Relaxed crystal structures

Y6As5 (C2/m), relaxed in PBEsol:
{"group": "C2/m", "cell": {"a": 6.99, "b": 12.086, "c": 6.999, "beta": 109.43}, "sites": [["Y", "4i", 0.246, 0, 0.7544], ["Y", "8j", 0.2469, 0.1691, 0.2487], ["As", "2a", 0, 0, 0], ["As", "4g", 0, 0.3333, 0], ["As", "4h", 0, 0.1666, 0.5]]}

La6N5 (C2/m), relaxed in r2SCAN:
{"group": "C2/m", "cell": {"a": 6.511, "b": 11.265, "c": 6.492, "beta": 109.94}, "sites": [["La", "4i", 0.2328, 0, 0.7638], ["La", "8j", 0.2407, 0.1758, 0.2461], ["N", "2a", 0, 0, 0], ["N", "4g", 0, 0.3242, 0], ["N", "4h", 0, 0.1636, 0.5]]}
